Relaxed structures from a DFT study of As on B's site in BAs (F-43m)

They can include metastable forms and reference structures, such as a clean host or a free molecule. Learned potentials proposed many of the starting structures, and made any amorphous part.

A periodic cell (129 As and 127 B atoms, charge +1, net moment 1 μB), relaxed in DD-r2SCAN (10.7% exact exchange):
256
Lattice="-9.5469 9.5469 9.5469 9.5469 -9.5469 9.5469 9.5469 9.5469 -9.5469" pbc="T T T"
B 9.525 7.164 -7.139
As 8.342 5.968 -5.956
As 13.125 5.965 -5.961
As 5.965 8.352 -5.966
As 10.737 8.353 -5.961
As 8.356 10.734 -5.97
B 4.773 4.776 -4.773
B 9.545 4.776 -4.771
B 7.153 7.161 -4.767
B 4.772 9.545 -4.773
B 7.162 11.923 -4.776
As 8.355 3.585 -3.579
As 13.127 3.581 -3.578
As 5.964 5.968 -3.577
As 10.74 5.968 -3.578
As 3.581 8.352 -3.578
As 8.352 8.352 -3.579
As 5.967 10.735 -3.581
B 4.772 2.395 -2.386
B 9.566 2.407 -2.39
B 14.319 2.387 -2.386
B 2.385 4.776 -2.386
B 7.159 4.776 -2.387
B 11.938 4.779 -2.387
B 4.772 7.16 -2.386
B 9.546 7.16 -2.386
B 2.385 9.545 -2.387
B 7.159 9.545 -2.386
B 4.772 11.926 -2.386
As 3.578 1.206 -1.191
As 8.386 1.227 -1.188
As 13.127 1.193 -1.194
As 17.894 1.196 -1.194
As 5.967 3.586 -1.192
As 10.75 3.59 -1.194
As 3.581 5.968 -1.195
As 8.352 5.968 -1.194
As 1.193 8.352 -1.194
As 5.964 8.352 -1.195
As 3.578 10.735 -1.192
As 8.355 10.735 -1.194
As 5.967 13.115 -1.192
As 3.393 15.329 -1.007
B 4.763 0.048 0.048
B 9.557 0.003 0.004
B 19.087 0.004 0.004
B 2.382 2.393 0.004
B 7.162 2.398 0.004
B 11.934 2.388 -0.002
B 16.703 2.386 -0.001
B 0 4.776 -0.001
B 4.772 4.776 0.001
B 9.547 4.775 -0.002
B 2.391 7.161 -0.005
B 7.154 7.159 -0.005
B 4.773 9.545 0.001
B 9.545 9.544 -0.001
B 2.382 11.923 0.004
B 7.163 11.928 0.004
B 4.781 14.272 0.048
B 2.337 16.716 0.049
As 3.577 -1.192 1.207
As 8.386 -1.189 1.228
As 13.127 -1.194 1.193
As 17.894 -1.194 1.196
As 1.192 1.194 1.194
As 5.97 1.227 1.228
As 10.746 1.197 1.197
As 15.512 1.183 1.183
As 3.58 3.585 1.196
As 8.356 3.587 1.197
As 13.127 3.578 1.189
As 1.203 5.968 1.183
As 5.965 5.968 1.193
As 10.737 5.968 1.189
As 3.58 8.352 1.193
As 8.342 8.353 1.184
As 1.189 10.734 1.197
As 5.965 10.735 1.196
As 3.574 13.093 1.228
As 1.158 15.509 1.228
B 4.772 -2.387 2.395
B 9.566 -2.391 2.407
B 14.319 -2.387 2.387
B 2.382 0.004 2.393
B 7.162 0.003 2.398
B 11.934 -0.003 2.388
B 16.703 -0.002 2.386
B -0.001 2.387 2.387
B 4.768 2.407 2.407
B 9.546 2.387 2.387
B 14.315 2.367 2.367
B 2.387 4.776 2.386
B 7.156 4.775 2.388
B 11.929 4.77 2.381
B 0.019 7.164 2.367
B 4.772 7.16 2.387
B 9.526 7.156 2.367
B 2.389 9.545 2.388
B 7.157 9.544 2.386
B -0.001 11.934 2.387
B 4.776 11.913 2.407
B -2.39 14.323 2.388
B 2.382 14.317 2.398
As 15.517 3.546 3.547
As -1.16 5.962 3.546
As 10.705 8.358 3.547
As 8.355 -3.579 3.586
As 13.127 -3.579 3.581
As 5.967 -1.192 3.586
As 10.749 -1.194 3.591
As 3.58 1.196 3.586
As 8.356 1.197 3.587
As 13.127 1.188 3.578
As 1.199 3.577 3.577
As 5.965 3.59 3.591
As 10.739 3.58 3.58
As 3.58 5.968 3.581
As 8.347 5.968 3.578
As 13.125 5.966 3.568
As 1.197 8.353 3.578
As 5.965 8.353 3.581
As -1.194 10.741 3.58
As 3.58 10.73 3.591
As 8.346 10.743 3.577
As 1.189 13.124 3.587
As 5.965 13.125 3.586
B 14.31 4.726 4.726
B -2.34 7.169 4.726
B 11.885 7.151 4.726
B 4.773 -4.774 4.776
B 9.545 -4.772 4.777
B 2.385 -2.386 4.776
B 7.159 -2.387 4.776
B 11.938 -2.387 4.779
B 0 -0.002 4.777
B 4.772 0 4.776
B 9.547 -0.003 4.776
B 2.387 2.386 4.777
B 7.156 2.388 4.776
B 11.929 2.381 4.77
B 0.01 4.77 4.771
B 4.772 4.779 4.779
B 9.54 4.77 4.77
B 2.388 7.161 4.774
B 7.157 7.16 4.774
B 4.773 9.541 4.779
B 0.005 9.551 4.77
B 9.535 9.55 4.771
B -2.384 11.94 4.77
B 2.388 11.933 4.776
As -3.396 5.782 5.782
As 8.342 -5.957 5.968
As 13.125 -5.961 5.966
As 5.964 -3.578 5.969
As 10.74 -3.579 5.968
As 3.581 -1.196 5.969
As 8.352 -1.194 5.968
As 1.203 1.183 5.968
As 5.965 1.193 5.968
As 10.737 1.188 5.968
As -1.16 3.546 5.963
As 3.58 3.581 5.968
As 8.347 3.578 5.968
As 13.125 3.568 5.966
As 1.198 5.966 5.966
As 5.964 5.969 5.969
As 10.727 5.966 5.966
As -1.182 8.355 5.966
As 3.581 8.351 5.969
As 8.347 8.355 5.966
As 1.197 10.743 5.968
As 5.965 10.74 5.968
As -3.58 10.753 5.966
B 9.526 -7.14 7.165
B 7.154 -4.768 7.161
B 4.772 -2.387 7.161
B 9.546 -2.387 7.161
B 2.391 -0.006 7.161
B 7.153 -0.006 7.16
B 0.019 2.367 7.165
B 4.772 2.387 7.161
B 9.525 2.366 7.157
B -2.34 4.726 7.169
B 11.885 4.726 7.152
B 2.388 4.773 7.161
B 7.157 4.773 7.16
As -4.775 7.159 7.161
B 0.007 7.16 7.161
B 4.772 7.16 7.161
B 9.538 7.16 7.161
B 2.388 9.547 7.16
B 7.157 9.547 7.161
B -2.34 9.595 7.152
As 5.965 -5.966 8.353
As 10.737 -5.962 8.353
As 3.581 -3.578 8.353
As 8.352 -3.579 8.353
As 1.193 -1.194 8.353
As 5.964 -1.195 8.353
As 3.58 1.193 8.353
As 8.342 1.183 8.353
As 10.705 3.546 8.359
As 1.197 3.578 8.353
As 5.965 3.581 8.353
As -1.182 5.966 8.355
As 3.58 5.969 8.352
As 8.347 5.966 8.355
As 1.198 8.355 8.355
As 5.964 8.351 8.352
As 10.727 8.355 8.355
As -3.397 8.538 8.538
B 4.772 -4.774 9.545
B 2.385 -2.387 9.545
B 7.159 -2.386 9.545
B 4.773 0 9.545
B 9.545 -0.002 9.545
B 2.388 2.388 9.546
B 7.157 2.386 9.545
B 4.773 4.779 9.542
B 2.388 7.16 9.548
B 7.157 7.161 9.548
B 4.772 9.541 9.542
B 0.005 4.77 9.551
B 9.535 4.77 9.551
B -2.34 7.151 9.595
As 8.356 -5.97 10.734
As 5.967 -3.581 10.735
As 3.578 -1.192 10.735
As 8.355 -1.194 10.736
As 1.189 1.197 10.734
As 5.965 1.196 10.736
As -1.194 3.58 10.741
As 3.58 3.59 10.73
As 8.346 3.577 10.744
As 1.197 5.968 10.743
As 5.965 5.968 10.74
As -3.58 5.966 10.753
B 7.162 -4.777 11.923
B 4.772 -2.387 11.926
B 2.382 0.003 11.923
B 7.163 0.004 11.928
B -0.001 2.387 11.934
B 4.776 2.407 11.914
B -2.384 4.77 11.94
B 2.388 4.775 11.933
As 5.967 -1.192 13.115
As 3.574 1.227 13.094
As 1.189 3.587 13.124
As 5.965 3.585 13.125
B 4.781 0.048 14.273
B -2.39 2.388 14.324
B 2.382 2.398 14.318
As 3.395 -1.009 15.33
As 1.158 1.227 15.51
B 2.338 0.048 16.717

A periodic cell (129 As and 127 B atoms), relaxed in DD-r2SCAN (10.7% exact exchange):
256
Lattice="-9.5469 9.5469 9.5469 9.5469 -9.5469 9.5469 9.5469 9.5469 -9.5469" pbc="T T T"
B 9.522 7.162 -7.136
As 8.34 5.969 -5.954
As 13.125 5.966 -5.963
As 5.964 8.353 -5.965
As 10.736 8.353 -5.962
As 8.355 10.734 -5.969
B 4.773 4.775 -4.773
B 9.544 4.776 -4.771
B 7.152 7.161 -4.766
B 4.772 9.546 -4.773
B 7.162 11.924 -4.776
As 3.578 3.583 -3.58
As 8.355 3.585 -3.579
As 13.127 3.581 -3.579
As 5.963 5.968 -3.577
As 10.74 5.968 -3.579
As 3.582 8.352 -3.577
As 8.351 8.353 -3.578
As 5.966 10.737 -3.58
B 4.772 2.39 -2.386
B 9.569 2.41 -2.388
B 14.319 2.387 -2.386
B 2.386 4.775 -2.386
B 7.159 4.775 -2.387
B 11.94 4.78 -2.387
B 4.772 7.16 -2.386
B 9.546 7.16 -2.386
B 2.386 9.546 -2.387
B 7.159 9.546 -2.386
B 4.772 11.931 -2.386
As 3.576 1.199 -1.19
As 8.387 1.228 -1.191
As 13.126 1.192 -1.194
As 17.895 1.196 -1.194
As 5.966 3.583 -1.192
As 10.751 3.592 -1.195
As 3.582 5.968 -1.196
As 8.351 5.967 -1.194
As 1.193 8.353 -1.194
As 5.963 8.352 -1.196
As 3.578 10.737 -1.192
As 8.355 10.736 -1.194
As 5.968 13.122 -1.19
As 3.372 15.307 -0.986
B 4.769 0.05 0.05
B 9.555 0.003 0.004
B 19.088 0.002 0.002
B 2.384 2.391 0.002
B 7.162 2.396 0.004
B 11.935 2.389 -0.002
B 16.704 2.385 -0.002
B 0.001 4.776 -0.002
B 4.772 4.775 0
B 9.548 4.776 -0.002
B 2.393 7.161 -0.007
B 7.152 7.16 -0.006
B 4.773 9.546 0
B 9.544 9.545 -0.002
B 2.382 11.924 0.004
B 7.161 11.929 0.002
B 4.775 14.271 0.05
B 2.336 16.71 0.05
As 3.576 -1.191 1.199
As 8.387 -1.192 1.228
As 13.126 -1.195 1.193
As 17.895 -1.194 1.196
As 1.192 1.193 1.194
As 5.967 1.228 1.228
As 10.745 1.196 1.196
As 15.511 1.181 1.182
As 3.58 3.585 1.196
As 8.355 3.586 1.196
As 13.127 3.578 1.189
As 1.204 5.969 1.182
As 5.964 5.967 1.193
As 10.737 5.968 1.189
As 3.58 8.353 1.193
As 8.341 8.352 1.182
As 1.19 10.734 1.196
As 5.965 10.736 1.196
As 3.577 13.093 1.228
As 1.158 15.512 1.228
B 4.772 -2.387 2.39
B 9.569 -2.389 2.41
B 14.319 -2.387 2.387
B 2.384 0.002 2.392
B 7.162 0.003 2.397
B 11.935 -0.002 2.389
B 16.704 -0.002 2.385
B -0.001 2.386 2.387
B 4.77 2.41 2.411
B 9.546 2.387 2.387
B 14.317 2.363 2.364
B 2.388 4.776 2.385
B 7.157 4.776 2.389
B 11.931 4.772 2.382
B 0.022 7.162 2.364
B 4.772 7.16 2.387
B 9.523 7.158 2.364
B 2.388 9.545 2.389
B 7.157 9.545 2.385
B -0.001 11.933 2.387
B 4.775 11.91 2.411
B -2.39 14.323 2.389
B 2.382 14.317 2.397
As 15.514 3.546 3.546
As -1.16 5.965 3.546
As 10.705 8.355 3.546
As 8.355 -3.579 3.585
As 13.127 -3.58 3.582
As 5.966 -1.193 3.584
As 10.751 -1.195 3.592
As 3.58 1.196 3.585
As 8.355 1.196 3.587
As 13.127 1.189 3.578
As 1.198 3.578 3.578
As 5.964 3.592 3.593
As 10.739 3.58 3.581
As 3.58 5.968 3.582
As 8.348 5.968 3.578
As 13.123 5.964 3.575
As 1.197 8.353 3.578
As 5.965 8.352 3.581
As -1.195 10.74 3.581
As 3.581 10.728 3.593
As 8.346 10.743 3.578
As 1.19 13.125 3.587
As 5.965 13.125 3.585
B 14.316 4.724 4.724
B -2.338 7.164 4.724
B 11.883 7.157 4.725
B 4.773 -4.773 4.775
B 9.544 -4.771 4.776
B 2.386 -2.386 4.775
B 7.159 -2.387 4.775
B 11.939 -2.387 4.781
B 0.001 -0.002 4.776
B 4.772 0 4.775
B 9.547 -0.002 4.776
B 2.388 2.385 4.776
B 7.157 2.388 4.776
B 11.931 2.382 4.772
B 0.009 4.77 4.771
B 4.772 4.78 4.781
B 9.541 4.772 4.772
B 2.387 7.161 4.774
B 7.158 7.16 4.774
B 0.004 9.549 4.772
B 4.773 9.54 4.781
B 9.536 9.55 4.771
B -2.386 11.938 4.772
B 2.388 11.932 4.776
As -3.375 5.761 5.761
As 8.341 -5.955 5.969
As 5.963 -3.577 5.968
As 10.74 -3.58 5.969
As 3.582 -1.196 5.968
As 8.351 -1.195 5.968
As 1.204 1.181 5.969
As 5.964 1.192 5.968
As 10.737 1.189 5.968
As -1.16 3.546 5.966
As 3.579 3.581 5.969
As 8.348 3.578 5.968
As 13.123 3.575 5.965
As 1.195 5.966 5.967
As 5.965 5.97 5.97
As 10.734 5.964 5.965
As -1.189 8.356 5.964
As 3.58 8.351 5.97
As 8.349 8.354 5.967
As -3.578 10.746 5.965
As 1.197 10.743 5.968
As 5.965 10.739 5.969
B 9.523 -7.137 7.163
B 7.152 -4.767 7.161
B 4.772 -2.387 7.161
B 9.546 -2.387 7.161
B 2.393 -0.007 7.161
B 7.152 -0.007 7.16
B 0.022 2.363 7.163
B 4.772 2.387 7.161
B 9.522 2.363 7.158
B -2.338 4.724 7.164
B 11.883 4.724 7.158
B 2.387 4.774 7.161
B 7.158 4.774 7.16
As -4.775 7.159 7.162
B 0.002 7.16 7.161
B 4.772 7.16 7.161
B 9.543 7.16 7.161
B 2.387 9.547 7.16
B 7.158 9.547 7.161
B -2.338 9.597 7.157
As 5.964 -5.966 8.353
As 10.737 -5.962 8.353
As 3.582 -3.577 8.353
As 8.351 -3.579 8.353
As 1.193 -1.195 8.353
As 5.963 -1.196 8.353
As 3.58 1.192 8.353
As 8.34 1.181 8.352
As 10.705 3.546 8.356
As 1.197 3.578 8.353
As 5.965 3.581 8.353
As -1.189 5.964 8.357
As 3.58 5.97 8.351
As 8.349 5.966 8.355
As 1.195 8.354 8.355
As 5.965 8.351 8.351
As 10.733 8.356 8.357
As -3.376 8.559 8.559
B 4.772 -4.773 9.546
B 2.386 -2.387 9.546
B 7.159 -2.386 9.546
B 4.773 0 9.546
B 9.544 -0.002 9.545
B 2.388 2.388 9.545
B 7.157 2.385 9.545
B 0.003 4.772 9.549
B 4.773 4.78 9.54
B 2.387 7.16 9.547
B 7.158 7.161 9.547
B 4.772 9.54 9.54
B 9.536 4.77 9.551
B -2.338 7.157 9.597
As 8.355 -5.969 10.735
As 5.966 -3.581 10.738
As 3.578 -1.193 10.738
As 8.355 -1.194 10.736
As 1.19 1.196 10.735
As 5.965 1.196 10.736
As -1.195 3.58 10.74
As 3.581 3.592 10.729
As 8.346 3.578 10.743
As -3.579 5.964 10.746
As 1.197 5.968 10.743
As 5.965 5.968 10.74
B 7.162 -4.777 11.924
B 4.772 -2.387 11.931
B 2.382 0.003 11.925
B 7.161 0.002 11.929
B -0.001 2.387 11.934
B 4.775 2.41 11.911
B -2.386 4.772 11.939
B 2.388 4.776 11.932
As 5.968 -1.19 13.122
As 3.577 1.228 13.093
As 1.19 3.586 13.125
As 5.965 3.585 13.125
B 4.776 0.049 14.272
B -2.39 2.389 14.323
B 2.382 2.396 14.318
As 3.375 -0.989 15.31
As 1.158 1.228 15.513
B 2.336 0.049 16.711

The perfect supercell (128 As and 128 B atoms), relaxed in r2SCAN:
256
Lattice="-9.5691 9.5691 9.5691 9.5691 -9.5691 9.5691 9.5691 9.5691 -9.5691" pbc="T T T"
As 8.372 8.373 -8.373
B 9.569 7.177 -7.177
B 7.176 9.569 -7.177
As 8.372 5.981 -5.98
As 5.98 8.373 -5.98
B 4.784 4.785 -4.784
B 9.569 4.785 -4.784
B 7.176 7.177 -4.784
B 4.784 9.569 -4.784
As 3.588 3.588 -3.588
As 8.372 3.588 -3.588
As 13.157 3.588 -3.588
As 5.98 5.981 -3.588
As 10.765 5.981 -3.588
As 3.588 8.373 -3.588
As 8.372 8.373 -3.588
As 5.98 10.765 -3.588
As 3.588 13.158 -3.588
B 4.784 2.392 -2.392
B 9.569 2.392 -2.392
B 14.353 2.392 -2.392
B 2.392 4.785 -2.392
B 7.176 4.785 -2.392
B 11.961 4.785 -2.392
B 4.784 7.177 -2.392
B 9.569 7.177 -2.392
B 2.392 9.569 -2.392
B 7.176 9.569 -2.392
B 4.784 11.961 -2.392
B 2.392 14.354 -2.392
As 3.588 1.196 -1.196
As 8.372 1.196 -1.196
As 13.157 1.196 -1.196
As 1.196 3.588 -1.196
As 5.98 3.588 -1.196
As 10.765 3.588 -1.196
As 3.588 5.981 -1.196
As 8.372 5.981 -1.196
As 1.196 8.373 -1.196
As 5.98 8.373 -1.196
As 3.588 10.765 -1.196
As 1.196 13.158 -1.196
B -0.001 0 0
B 4.784 0 0
B 9.569 0 0
B 14.353 0 0
B 2.392 2.392 0
B 7.176 2.392 0
B 11.961 2.392 0
B -0.001 4.785 0
B 4.784 4.785 0
B 9.569 4.785 0
B 2.392 7.177 0
B 7.176 7.177 0
B -0.001 9.569 0
B 4.784 9.569 0
B 2.392 11.961 0
B -0.001 14.354 0
As 3.588 -1.196 1.196
As 8.372 -1.196 1.196
As 13.157 -1.196 1.196
As 1.196 1.196 1.196
As 5.98 1.196 1.196
As 10.765 1.196 1.196
As 15.549 1.196 1.196
As -1.197 3.588 1.196
As 3.588 3.588 1.196
As 8.372 3.588 1.196
As 13.157 3.588 1.196
As 1.196 5.981 1.196
As 5.98 5.981 1.196
As 10.765 5.981 1.196
As -1.197 8.373 1.196
As 3.588 8.373 1.196
As 8.372 8.373 1.196
As 1.196 10.765 1.196
As 5.98 10.765 1.196
As -1.197 13.158 1.196
As 3.588 13.158 1.196
As 1.196 15.55 1.196
B 4.784 -2.392 2.392
B 9.569 -2.392 2.392
B 14.353 -2.392 2.392
B 2.392 0 2.392
B 7.176 0 2.392
B 11.961 0 2.392
B -0.001 2.392 2.393
B 4.784 2.392 2.393
B 9.569 2.392 2.393
B 14.353 2.392 2.393
B -2.393 4.785 2.393
B 2.392 4.785 2.393
B 7.176 4.785 2.393
B 11.961 4.785 2.393
B -0.001 7.177 2.393
B 4.784 7.177 2.393
B 9.569 7.177 2.393
B -2.393 9.569 2.393
B 2.392 9.569 2.393
B 7.176 9.569 2.393
B -0.001 11.961 2.392
B 4.784 11.961 2.393
B -2.393 14.354 2.393
B 2.392 14.354 2.393
As 3.588 -3.588 3.589
As 8.372 -3.588 3.589
As 13.157 -3.588 3.589
As 1.196 -1.196 3.589
As 5.98 -1.196 3.589
As 10.765 -1.196 3.589
As -1.197 1.196 3.589
As 3.588 1.196 3.589
As 8.372 1.196 3.589
As 13.157 1.196 3.589
As -3.589 3.588 3.589
As 1.196 3.588 3.589
As 5.98 3.588 3.589
As 10.765 3.588 3.589
As -1.197 5.981 3.589
As 3.588 5.981 3.589
As 8.372 5.981 3.589
As -3.589 8.373 3.589
As 1.196 8.373 3.589
As 5.98 8.373 3.589
As -1.197 10.765 3.589
As 3.588 10.765 3.589
As -3.589 13.158 3.589
As 1.196 13.158 3.589
B 4.784 -4.785 4.785
B 9.569 -4.785 4.785
B 2.392 -2.392 4.785
B 7.176 -2.392 4.785
B 11.961 -2.392 4.785
B -0.001 0 4.785
B 4.784 0 4.785
B 9.569 0 4.785
B -2.393 2.392 4.785
B 2.392 2.392 4.785
B 7.176 2.392 4.785
B 11.961 2.392 4.785
B -4.785 4.785 4.785
B -0.001 4.785 4.785
B 4.784 4.785 4.785
B 9.569 4.785 4.785
B -2.393 7.177 4.785
B 2.392 7.177 4.785
B 7.176 7.177 4.785
B -4.785 9.569 4.785
B -0.001 9.569 4.785
B 4.784 9.569 4.785
B -2.393 11.961 4.785
B 2.392 11.961 4.785
As 8.372 -5.981 5.981
As 5.98 -3.588 5.981
As 10.765 -3.588 5.981
As 3.588 -1.196 5.981
As 8.372 -1.196 5.981
As 1.196 1.196 5.981
As 5.98 1.196 5.981
As 10.765 1.196 5.981
As -1.197 3.588 5.981
As 3.588 3.588 5.981
As 8.372 3.588 5.981
As -3.589 5.981 5.981
As 1.196 5.981 5.981
As 5.98 5.981 5.981
As 10.765 5.981 5.981
As -5.981 8.373 5.981
As -1.197 8.373 5.981
As 3.588 8.373 5.981
As 8.372 8.373 5.981
As -3.589 10.765 5.981
As 1.196 10.765 5.981
As 5.98 10.765 5.981
B 9.569 -7.177 7.177
B 7.176 -4.785 7.177
B 4.784 -2.392 7.177
B 9.569 -2.392 7.177
B 2.392 0 7.177
B 7.176 0 7.177
B -0.001 2.392 7.177
B 4.784 2.392 7.177
B 9.569 2.392 7.177
B -2.393 4.785 7.177
B 2.392 4.784 7.177
B 7.176 4.785 7.177
B -4.785 7.177 7.177
B -0.001 7.177 7.177
B 4.784 7.177 7.177
B 9.569 7.177 7.177
B -7.177 9.569 7.177
B -2.393 9.569 7.177
B 2.392 9.569 7.177
B 7.176 9.569 7.177
As 8.372 -8.373 8.373
As 5.98 -5.981 8.373
As 3.588 -3.588 8.373
As 8.372 -3.588 8.373
As 1.196 -1.196 8.373
As 5.98 -1.196 8.373
As -1.197 1.196 8.373
As 3.588 1.196 8.373
As 8.372 1.196 8.373
As -3.589 3.588 8.373
As 1.196 3.588 8.373
As 5.98 3.588 8.373
As -5.981 5.981 8.373
As -1.197 5.981 8.373
As 3.588 5.981 8.373
As 8.372 5.981 8.373
As -8.374 8.373 8.373
As -3.589 8.373 8.373
As 1.196 8.373 8.373
As 5.98 8.373 8.373
B 7.176 -7.177 9.569
B 4.784 -4.785 9.569
B 2.392 -2.392 9.569
B 7.176 -2.392 9.569
B -0.001 0 9.569
B 4.784 0 9.569
B -2.393 2.392 9.569
B 2.392 2.392 9.569
B 7.176 2.392 9.569
B -4.785 4.785 9.569
B -0.001 4.785 9.569
B 4.784 4.785 9.569
B -7.177 7.177 9.569
B -2.393 7.177 9.569
B 2.392 7.177 9.569
B 7.176 7.177 9.569
As 5.98 -3.588 10.766
As 3.588 -1.196 10.765
As 1.196 1.196 10.765
As 5.98 1.196 10.766
As -1.197 3.588 10.765
As 3.588 3.588 10.765
As -3.589 5.981 10.765
As 1.196 5.981 10.765
As 5.98 5.981 10.765
B 4.784 -2.392 11.962
B 2.392 0 11.962
B -0.001 2.392 11.962
B 4.784 2.392 11.962
B -2.393 4.785 11.962
B 2.392 4.785 11.962
As 3.588 -3.588 13.158
As 1.196 -1.196 13.158
As -1.197 1.196 13.158
As 3.588 1.196 13.158
As -3.589 3.588 13.158
As 1.196 3.588 13.158
B 2.392 -2.392 14.354
B -0.001 0 14.354
B -2.393 2.392 14.354
B 2.392 2.392 14.354
As 1.196 1.196 15.55
